Relaxed structures: Ca2CdI6

In Ca2CdI6, a fraction x of the Ca atoms was replaced by Sr. Every composition used one cell of 9 atoms with 2 of these sites, and the atoms and the lattice relaxed.

Ca2CdI6 (P-31m), relaxed in LDA (our DFT code):
{"group": "P-31m", "cell": {"a": 7.42, "c": 6.777}, "sites": [["Ca", "2c", "1/3", "2/3", 0], ["Cd", "1a", 0, 0, 0], ["I", "6k", 0, 0.323, 0.257]]}

Ca2CdI6 (P-31m), relaxed in r2SCAN+D4 (VASP):
{"group": "P-31m", "cell": {"a": 7.649, "c": 7.061}, "sites": [["Ca", "2c", "1/3", "2/3", 0], ["Cd", "1a", 0, 0, 0], ["I", "6k", 0, 0.3225, 0.249]]}

SrCaCdI6 (P312), relaxed in rVV10 (Quantum ESPRESSO):
{"group": "P312", "cell": {"a": 7.792, "c": 6.945}, "sites": [["Ca", "1e", "2/3", "1/3", 0], ["Cd", "1a", 0, 0, 0], ["I", "6l", 0.3256, 0.0129, 0.2592], ["Sr", "1c", "1/3", "2/3", 0]]}

SrCaCdI6 (P312), relaxed in r2SCAN+D3(BJ) (our DFT code):
{"group": "P312", "cell": {"a": 7.777, "c": 7.057}, "sites": [["Ca", "1e", "2/3", "1/3", 0], ["Cd", "1a", 0, 0, 0], ["I", "6l", 0.3227, 0.0131, 0.2509], ["Sr", "1c", "1/3", "2/3", 0]]}

SrCaCdI6 (P312), relaxed in LDA (our DFT code):
{"group": "P312", "cell": {"a": 7.576, "c": 6.822}, "sites": [["Ca", "1e", "2/3", "1/3", 0], ["Cd", "1a", 0, 0, 0], ["I", "6l", 0.3229, 0.0139, 0.2569], ["Sr", "1c", "1/3", "2/3", 0]]}

SrCaCdI6 (P312), relaxed in r2SCAN+D4 (VASP):
{"group": "P312", "cell": {"a": 7.806, "c": 7.104}, "sites": [["Ca", "1e", "2/3", "1/3", 0], ["Cd", "1a", 0, 0, 0], ["I", "6l", 0.3225, 0.0131, 0.2492], ["Sr", "1c", "1/3", "2/3", 0]]}

Sr2CdI6 (P-31m), relaxed in rVV10 (Quantum ESPRESSO):
{"group": "P-31m", "cell": {"a": 7.948, "c": 6.952}, "sites": [["Cd", "1a", 0, 0, 0], ["I", "6k", 0, 0.3129, 0.2609], ["Sr", "2c", "1/3", "2/3", 0]]}

Sr2CdI6 (P-31m), relaxed in r2SCAN+D3(BJ) (our DFT code):
{"group": "P-31m", "cell": {"a": 7.943, "c": 7.068}, "sites": [["Cd", "1a", 0, 0, 0], ["I", "6k", 0, 0.3098, 0.2518], ["Sr", "2c", "1/3", "2/3", 0]]}

Sr2CdI6 (P-31m), relaxed in LDA (our DFT code):
{"group": "P-31m", "cell": {"a": 7.742, "c": 6.826}, "sites": [["Cd", "1a", 0, 0, 0], ["I", "6k", 0, 0.3091, 0.2579], ["Sr", "2c", "1/3", "2/3", 0]]}

Sr2CdI6 (P-31m), relaxed in r2SCAN+D4 (VASP):
{"group": "P-31m", "cell": {"a": 7.97, "c": 7.116}, "sites": [["Cd", "1a", 0, 0, 0], ["I", "6k", 0, 0.3096, 0.2501], ["Sr", "2c", "1/3", "2/3", 0]]}
